Relaxed structures from a DFT study of N2 adsorbed on hydroxylated monoclinic ZrO2(-111), with 4.5 bridging OH per nm²

They can include metastable forms and reference structures, such as a clean host or a free molecule. Learned potentials proposed many of the starting structures, and made any amorphous part.

A slab (H12N2O78Zr36), relaxed in r2SCAN+rVV10 with the first 45 atoms held:
128
Lattice="11.9703 0 0 -4.9808 11.1149 0 0 0 27" pbc="T T F"
H 0.136 2.003 5.001
H 6.455 5.707 5.001
H 0.808 9.414 5
H 7.439 2.711 5.131
H 1.79 6.416 5.131
H -3.862 10.115 5.135
O -0.314 2.757 5.399
O 6.005 6.461 5.4
O 0.357 10.167 5.4
O 7.946 3.331 5.665
O 2.297 7.037 5.664
O -3.355 10.739 5.665
O 10.665 0.424 6.316
O 5.014 4.129 6.315
O -0.636 7.834 6.316
O 4.149 0.677 6.63
O 8.146 0.699 6.563
Zr 9.684 2.355 6.648
O -1.501 4.382 6.631
O 2.496 4.404 6.561
Zr 4.033 6.059 6.648
O -3.155 8.109 6.562
O 4.819 8.087 6.63
Zr -1.617 9.764 6.647
Zr 3.741 2.632 7.046
Zr -1.91 6.337 7.046
Zr 4.411 10.042 7.046
Zr 6.226 0.108 7.101
Zr 0.575 3.813 7.1
Zr 6.894 7.518 7.101
O 1.75 2.014 7.175
O 8.07 5.719 7.178
O 2.42 9.424 7.178
Zr 0.501 0.4 7.405
Zr 6.821 4.106 7.405
Zr 1.17 7.811 7.405
O 5.89 2.14 7.743
O 0.24 5.845 7.743
O 6.559 9.55 7.743
O -0.659 2.231 8.026
O 5.661 5.936 8.027
O 0.011 9.641 8.027
O 8.57 3.07 8.241
O 2.919 6.775 8.241
O -2.731 10.48 8.24
O 3.797 3.012 8.988
O -1.853 6.72 8.987
O 4.466 10.424 8.99
O 6.688 0.196 9.321
O 1.036 3.9 9.316
O 7.353 7.608 9.318
O 0.242 0.316 9.546
O 6.561 4.019 9.546
O 0.911 7.725 9.546
Zr 5.564 2.029 9.844
Zr -0.088 5.735 9.844
Zr 6.226 9.444 9.851
O 4.247 0.464 10.01
O -1.405 4.17 10.007
O 4.914 7.873 10.012
Zr -0.283 2.341 10.169
Zr 6.036 6.046 10.168
Zr 0.388 9.751 10.171
Zr 8.62 3.559 10.26
Zr 2.968 7.261 10.262
Zr -2.681 10.966 10.26
O 9.743 1.728 10.42
O 4.091 5.43 10.419
O -1.558 9.136 10.42
Zr 8.432 0.156 10.594
Zr 2.775 3.864 10.585
Zr -2.877 7.57 10.582
O 1.778 1.875 10.883
O 8.095 5.583 10.88
O 2.446 9.284 10.887
O 7.305 1.995 11.115
O 1.651 5.698 11.112
O -3.997 9.406 11.111
O 4.541 2.88 11.442
O -1.111 6.584 11.44
O 5.208 10.289 11.451
O -0.218 2.847 12.191
O 6.092 6.537 12.195
O 0.441 10.244 12.198
O 8.992 3.676 12.392
O 3.344 7.362 12.395
O -2.304 11.073 12.394
O 8.09 0.045 12.702
O 2.446 3.753 12.691
O -3.204 7.459 12.686
Zr 1.526 1.781 13.02
Zr 7.845 5.489 13.021
Zr 2.196 9.189 13.025
O 0.269 0.179 13.253
Zr 7.765 2.09 13.32
O 6.589 3.884 13.261
Zr 2.115 5.789 13.327
O 0.937 7.587 13.257
Zr -3.536 9.495 13.321
Zr 4.6 3.259 13.38
Zr -1.051 6.967 13.378
Zr 5.269 10.673 13.406
O 9.838 1.536 13.746
Zr -1.351 3.551 13.776
O 4.189 5.219 13.797
Zr 4.97 7.242 13.785
O -1.465 8.925 13.799
Zr -0.682 10.95 13.787
O 5.842 1.493 13.869
O 0.192 5.197 13.868
O 6.518 8.89 13.855
O 3.321 1.763 14.118
O -2.328 5.472 14.118
O 3.992 9.163 14.118
O 0.382 2.558 14.767
O 6.712 6.267 14.766
O 1.06 9.973 14.766
O 8.663 3.128 15.033
O 2.996 6.839 15.033
O -2.655 10.551 15.032
H 0.891 3.19 15.285
H 7.224 6.9 15.28
H 1.568 10.612 15.278
H 1.888 0.203 15.419
H 8.212 3.877 15.439
H 2.541 7.591 15.428
N 5.777 11.037 15.967
N 11.039 0.196 16.986

A slab (H12N2O78Zr36), relaxed in r2SCAN+rVV10 with the first 45 atoms held:
128
Lattice="11.9703 0 0 -4.9808 11.1149 0 0 0 27" pbc="T T F"
H 0.136 2.003 5.001
H 6.455 5.707 5.001
H 0.808 9.414 5
H 7.439 2.711 5.131
H 1.79 6.416 5.131
H -3.862 10.115 5.135
O -0.314 2.757 5.399
O 6.005 6.461 5.4
O 0.357 10.167 5.4
O 7.946 3.331 5.665
O 2.297 7.037 5.664
O -3.355 10.739 5.665
O 10.665 0.424 6.316
O 5.014 4.129 6.315
O -0.636 7.834 6.316
O 4.149 0.677 6.63
O 8.146 0.699 6.563
Zr 9.684 2.355 6.648
O -1.501 4.382 6.631
O 2.496 4.404 6.561
Zr 4.033 6.059 6.648
O -3.155 8.109 6.562
O 4.819 8.087 6.63
Zr -1.617 9.764 6.647
Zr 3.741 2.632 7.046
Zr -1.91 6.337 7.046
Zr 4.411 10.042 7.046
Zr 6.226 0.108 7.101
Zr 0.575 3.813 7.1
Zr 6.894 7.518 7.101
O 1.75 2.014 7.175
O 8.07 5.719 7.178
O 2.42 9.424 7.178
Zr 0.501 0.4 7.405
Zr 6.821 4.106 7.405
Zr 1.17 7.811 7.405
O 5.89 2.14 7.743
O 0.24 5.845 7.743
O 6.559 9.55 7.743
O -0.659 2.231 8.026
O 5.661 5.936 8.027
O 0.011 9.641 8.027
O 8.57 3.07 8.241
O 2.919 6.775 8.241
O -2.731 10.48 8.24
O 3.797 3.013 8.988
O -1.853 6.718 8.988
O 4.467 10.424 8.988
O 6.685 0.196 9.318
O 1.035 3.9 9.317
O 7.355 7.606 9.318
O 0.242 0.315 9.546
O 6.561 4.02 9.546
O 0.911 7.725 9.546
Zr 5.562 2.031 9.844
Zr -0.088 5.735 9.843
Zr 6.231 9.441 9.845
O 4.246 0.464 10.011
O -1.404 4.169 10.011
O 4.916 7.874 10.01
Zr -0.284 2.34 10.17
Zr 6.037 6.045 10.171
Zr 0.386 9.75 10.171
Zr 8.619 3.558 10.263
Zr 2.969 7.262 10.262
Zr -2.682 10.966 10.262
O 9.742 1.726 10.42
O 4.092 5.431 10.42
O -1.559 9.136 10.42
Zr 8.425 0.16 10.585
Zr 2.774 3.865 10.585
Zr -2.877 7.569 10.585
O 1.776 1.875 10.885
O 8.096 5.581 10.885
O 2.446 9.286 10.885
O 7.302 1.995 11.111
O 1.652 5.7 11.111
O -3.999 9.405 11.113
O 4.539 2.88 11.44
O -1.111 6.586 11.439
O 5.209 10.292 11.44
O -0.226 2.836 12.197
O 6.094 6.543 12.196
O 0.444 10.247 12.197
O 8.998 3.661 12.395
O 3.347 7.367 12.395
O -2.304 11.07 12.396
O 8.096 0.05 12.69
O 2.445 3.755 12.689
O -3.203 7.46 12.69
Zr 1.528 1.781 13.023
Zr 7.846 5.487 13.026
Zr 2.199 9.191 13.024
O 0.271 0.178 13.258
Zr 7.767 2.086 13.327
O 6.59 3.882 13.25
Zr 2.117 5.792 13.327
O 0.94 7.589 13.252
Zr -3.535 9.494 13.331
Zr 4.602 3.262 13.378
Zr -1.048 6.966 13.376
Zr 5.271 10.671 13.379
O 9.84 1.516 13.798
Zr -1.35 3.541 13.788
O 4.19 5.221 13.796
Zr 4.973 7.247 13.789
O -1.46 8.925 13.801
Zr -0.679 10.953 13.787
O 5.845 1.494 13.869
O 0.195 5.2 13.869
O 6.512 8.905 13.864
O 3.326 1.765 14.115
O -2.323 5.468 14.116
O 3.995 9.174 14.118
O 0.395 2.565 14.764
O 6.713 6.269 14.759
O 1.062 9.972 14.765
O 8.649 3.142 15.03
O 3.001 6.845 15.03
O -2.645 10.557 15.033
H 0.904 3.194 15.286
H 7.235 6.888 15.281
H 1.572 10.596 15.293
H 1.885 0.199 15.425
H 8.195 3.894 15.428
H 2.549 7.597 15.431
N -2.964 7.777 16.464
N -2.136 7.862 17.172

A slab (H12N2O78Zr36), relaxed in r2SCAN+rVV10 with the first 45 atoms held:
128
Lattice="11.9703 0 0 -4.9808 11.1149 0 0 0 27" pbc="T T F"
H 0.136 2.003 5.001
H 6.455 5.707 5.001
H 0.808 9.414 5
H 7.439 2.711 5.131
H 1.79 6.416 5.131
H -3.862 10.115 5.135
O -0.314 2.757 5.399
O 6.005 6.461 5.4
O 0.357 10.167 5.4
O 7.946 3.331 5.665
O 2.297 7.037 5.664
O -3.355 10.739 5.665
O 10.665 0.424 6.316
O 5.014 4.129 6.315
O -0.636 7.834 6.316
O 4.149 0.677 6.63
O 8.146 0.699 6.563
Zr 9.684 2.355 6.648
O -1.501 4.382 6.631
O 2.496 4.404 6.561
Zr 4.033 6.059 6.648
O -3.155 8.109 6.562
O 4.819 8.087 6.63
Zr -1.617 9.764 6.647
Zr 3.741 2.632 7.046
Zr -1.91 6.337 7.046
Zr 4.411 10.042 7.046
Zr 6.226 0.108 7.101
Zr 0.575 3.813 7.1
Zr 6.894 7.518 7.101
O 1.75 2.014 7.175
O 8.07 5.719 7.178
O 2.42 9.424 7.178
Zr 0.501 0.4 7.405
Zr 6.821 4.106 7.405
Zr 1.17 7.811 7.405
O 5.89 2.14 7.743
O 0.24 5.845 7.743
O 6.559 9.55 7.743
O -0.659 2.231 8.026
O 5.661 5.936 8.027
O 0.011 9.641 8.027
O 8.57 3.07 8.241
O 2.919 6.775 8.241
O -2.731 10.48 8.24
O 3.797 3.014 8.988
O -1.853 6.718 8.988
O 4.467 10.423 8.988
O 6.686 0.196 9.318
O 1.035 3.901 9.317
O 7.355 7.606 9.318
O 0.242 0.315 9.546
O 6.562 4.02 9.546
O 0.911 7.725 9.546
Zr 5.562 2.03 9.843
Zr -0.088 5.736 9.844
Zr 6.231 9.44 9.844
O 4.246 0.464 10.011
O -1.404 4.169 10.01
O 4.915 7.873 10.011
Zr -0.283 2.34 10.17
Zr 6.036 6.045 10.171
Zr 0.386 9.75 10.171
Zr 8.619 3.557 10.263
Zr 2.969 7.261 10.263
Zr -2.682 10.967 10.262
O 9.742 1.726 10.42
O 4.092 5.431 10.421
O -1.559 9.136 10.42
Zr 8.425 0.16 10.585
Zr 2.773 3.864 10.585
Zr -2.876 7.57 10.585
O 1.776 1.876 10.885
O 8.096 5.581 10.885
O 2.446 9.285 10.885
O 7.302 1.995 11.111
O 1.651 5.699 11.113
O -3.999 9.405 11.111
O 4.539 2.881 11.439
O -1.111 6.587 11.44
O 5.208 10.29 11.44
O -0.226 2.838 12.195
O 6.095 6.542 12.197
O 0.444 10.246 12.197
O 8.998 3.662 12.395
O 3.346 7.365 12.396
O -2.303 11.071 12.395
O 8.095 0.05 12.689
O 2.447 3.755 12.69
O -3.205 7.46 12.69
Zr 1.526 1.782 13.026
Zr 7.849 5.486 13.025
Zr 2.197 9.191 13.023
O 0.27 0.177 13.25
Zr 7.768 2.087 13.327
O 6.59 3.884 13.253
Zr 2.116 5.789 13.331
O 0.94 7.588 13.258
Zr -3.534 9.496 13.327
Zr 4.603 3.261 13.376
Zr -1.049 6.966 13.378
Zr 5.271 10.672 13.378
O 9.84 1.516 13.796
Zr -1.347 3.542 13.789
O 4.19 5.221 13.801
Zr 4.972 7.248 13.787
O -1.461 8.926 13.798
Zr -0.68 10.951 13.788
O 5.845 1.495 13.87
O 0.192 5.2 13.863
O 6.514 8.904 13.869
O 3.327 1.763 14.116
O -2.325 5.47 14.118
O 3.996 9.175 14.115
O 0.393 2.564 14.759
O 6.713 6.267 14.765
O 1.064 9.975 14.764
O 8.651 3.141 15.03
O 3.005 6.853 15.033
O -2.652 10.552 15.03
H 0.916 3.183 15.28
H 7.223 6.891 15.293
H 1.573 10.604 15.286
H 1.875 0.188 15.428
H 8.199 3.892 15.431
H 2.554 7.609 15.425
N 2.683 4.077 16.463
N 3.507 4.168 17.174
